Relaxed surfaces of Sr5Ga6O14 (Cmc21)

Miller indices refer to the conventional cell with roughly a = 12.1 Å, b = 11.4 Å, c = 10.9 Å. A slab's termination, or an adsorbate's site, needn't be the most stable one. Unless it was free, the lattice is the bulk crystal's, which may come from another functional.

A (110) slab (12 Ga, 28 O and 10 Sr atoms), relaxed in r2SCAN with the first 22 atoms held:
50
Lattice="8.2278 0 0 0 10.9125 0 0 0 23.7266" pbc="T T F"
Ga 6.411 8.648 10.217
O 6.444 6.851 10.251
O 1.826 7.139 10.275
Sr 4.209 5.899 10.363
O 6.875 1.786 10.694
Ga 2.607 2.858 10.677
O 3.964 1.804 11.381
Sr 7.872 5.464 11.717
Ga 5.633 2.561 11.788
O 5.827 9.495 11.777
O 2.284 9.819 11.818
O 1.975 4.039 11.95
O 5.519 4.362 11.908
Ga 2.169 8.017 11.939
Sr 8.158 0.008 12.01
O 3.838 7.261 12.345
O 0.927 7.242 13.033
Ga 5.195 8.315 13.049
Sr 3.593 0.442 13.363
O 1.358 1.395 13.475
O 5.977 1.683 13.452
Ga 1.392 3.192 13.51
O 0.351 7.012 7.749
O 4.13 6.515 7.819
Sr 1.916 5.207 7.968
Sr 6.61 5.91 8.043
Ga 3.835 8.223 8.148
O 2.352 9.208 8.218
O 8.03 4.063 8.815
Ga 0.933 8.215 8.985
O 5.091 9.195 8.978
O 3.229 3.903 9.336
Ga 8.118 2.524 9.663
O 8.06 9.366 9.888
Sr 3.333 10.778 9.899
O 1.388 1.584 10.039
O 6.415 7.04 13.687
O 7.97 3.91 13.839
Sr 4.469 5.322 13.828
Ga 7.912 7.98 14.063
O 4.574 9.36 14.391
Ga 6.87 2.759 14.741
O 2.711 3.739 14.748
O 8 9.52 14.912
O 5.45 3.752 15.508
Ga 3.967 2.767 15.578
Sr 1.193 0.453 15.683
Sr 5.886 10.663 15.759
O 3.672 1.058 15.907
O 7.452 1.556 15.977

A (110) slab with OH added as an adsorbate (12 Ga, 1 H, 29 O and 10 Sr atoms, net moment 1 μB), relaxed in r2SCAN with the first 30 atoms held:
52
Lattice="8.2278 0 0 0 10.9125 0 0 0 23.7266" pbc="T T F"
O 0.351 7.012 6.499
O 4.13 6.515 6.569
Sr 1.916 5.207 6.718
Sr 6.61 5.91 6.793
Ga 3.835 8.223 6.898
O 2.352 9.208 6.968
O 8.03 4.063 7.565
Ga 0.933 8.215 7.735
O 5.091 9.195 7.728
O 3.229 3.903 8.086
Ga 8.118 2.524 8.413
O 8.06 9.366 8.638
Sr 3.333 10.778 8.649
O 1.388 1.584 8.789
O 6.444 6.851 9.001
O 1.826 7.139 9.025
Ga 6.411 8.648 8.967
Sr 4.209 5.899 9.113
O 6.875 1.786 9.444
Ga 2.607 2.858 9.427
O 3.964 1.804 10.131
Ga 5.633 2.561 10.538
Sr 7.872 5.464 10.467
O 5.827 9.495 10.527
O 2.284 9.819 10.568
O 1.975 4.039 10.7
O 5.519 4.362 10.658
Ga 2.169 8.017 10.689
Sr 8.158 0.008 10.76
O 3.838 7.261 11.095
O 0.882 7.273 11.746
Ga 5.206 8.335 11.796
Sr 3.675 0.328 11.97
O 5.891 1.686 12.224
O 1.479 1.383 12.312
Ga 1.504 3.225 12.313
O 6.416 7.127 12.527
O 8.024 3.845 12.583
Sr 4.631 5.366 12.669
O 7.746 9.855 12.928
Ga 7.995 8.043 12.961
O 4.451 9.27 13.186
Ga 6.923 2.701 13.468
O 2.817 3.808 13.501
Ga 3.997 2.674 14.233
O 5.519 3.629 14.297
Sr 5.95 10.674 14.327
Sr 1.258 10.902 14.302
O 3.708 0.958 14.515
O 7.621 1.45 14.631
O 0.459 8.193 14.716
H 0.814 7.383 15.091

A (110) slab with OH added as an adsorbate (12 Ga, 1 H, 29 O and 10 Sr atoms, net moment 1 μB), relaxed in r2SCAN with the first 30 atoms held:
52
Lattice="8.2278 0 0 0 10.9125 0 0 0 23.7266" pbc="T T F"
O 0.351 7.012 6.499
O 4.13 6.515 6.569
Sr 1.916 5.207 6.718
Sr 6.61 5.91 6.793
Ga 3.835 8.223 6.898
O 2.352 9.208 6.968
O 8.03 4.063 7.565
Ga 0.933 8.215 7.735
O 5.091 9.195 7.728
O 3.229 3.903 8.086
Ga 8.118 2.524 8.413
O 8.06 9.366 8.638
Sr 3.333 10.778 8.649
O 1.388 1.584 8.789
O 6.444 6.851 9.001
O 1.826 7.139 9.025
Ga 6.411 8.648 8.967
Sr 4.209 5.899 9.113
O 6.875 1.786 9.444
Ga 2.607 2.858 9.427
O 3.964 1.804 10.131
Ga 5.633 2.561 10.538
Sr 7.872 5.464 10.467
O 5.827 9.495 10.527
O 2.284 9.819 10.568
O 1.975 4.039 10.7
O 5.519 4.362 10.658
Ga 2.169 8.017 10.689
Sr 8.158 0.008 10.76
O 3.838 7.261 11.095
O 0.887 7.254 11.748
Ga 5.158 8.377 11.827
Sr 3.675 0.326 11.964
O 5.925 1.692 12.226
Ga 1.519 3.294 12.338
O 1.401 1.426 12.425
O 8.047 3.944 12.572
O 6.39 7.161 12.559
Sr 4.656 5.396 12.657
Ga 7.993 8.028 12.947
O 7.837 9.849 12.934
O 4.436 9.359 13.179
Ga 6.969 2.755 13.399
O 2.875 3.819 13.498
Ga 4.035 2.671 14.237
Sr 6.016 10.674 14.248
O 5.585 3.586 14.334
Sr 1.434 10.673 14.288
O 7.908 1.504 14.424
O 3.754 0.96 14.528
O 0.503 8.162 14.709
H 0.833 7.341 15.084

A (110) slab (12 Ga, 28 O and 10 Sr atoms), relaxed in r2SCAN with the first 30 atoms held:
50
Lattice="8.2278 0 0 0 10.9125 0 0 0 23.7266" pbc="T T F"
O 0.351 7.012 6.499
O 4.13 6.515 6.569
Sr 1.916 5.207 6.718
Sr 6.61 5.91 6.793
Ga 3.835 8.223 6.898
O 2.352 9.208 6.968
O 8.03 4.063 7.565
Ga 0.933 8.215 7.735
O 5.091 9.195 7.728
O 3.229 3.903 8.086
Ga 8.118 2.524 8.413
O 8.06 9.366 8.638
Sr 3.333 10.778 8.649
O 1.388 1.584 8.789
O 6.444 6.851 9.001
O 1.826 7.139 9.025
Ga 6.411 8.648 8.967
Sr 4.209 5.899 9.113
O 6.875 1.786 9.444
Ga 2.607 2.858 9.427
O 3.964 1.804 10.131
Ga 5.633 2.561 10.538
Sr 7.872 5.464 10.467
O 5.827 9.495 10.527
O 2.284 9.819 10.568
O 1.975 4.039 10.7
O 5.519 4.362 10.658
Ga 2.169 8.017 10.689
Sr 8.158 0.008 10.76
O 3.838 7.261 11.095
O 0.888 7.273 11.779
Ga 5.095 8.406 11.827
Sr 3.644 0.356 12.024
O 5.898 1.701 12.228
O 1.419 1.386 12.283
Ga 1.453 3.227 12.292
O 6.35 7.119 12.443
O 7.991 3.891 12.565
Sr 4.532 5.356 12.601
Ga 7.862 8.031 12.78
O 4.505 9.376 13.209
Ga 6.89 2.759 13.487
O 2.75 3.803 13.513
O 7.972 9.588 13.591
Ga 4 2.764 14.273
O 5.482 3.759 14.257
Sr 1.235 0.446 14.434
Sr 5.888 10.71 14.519
O 3.697 1.068 14.632
O 7.482 1.563 14.718
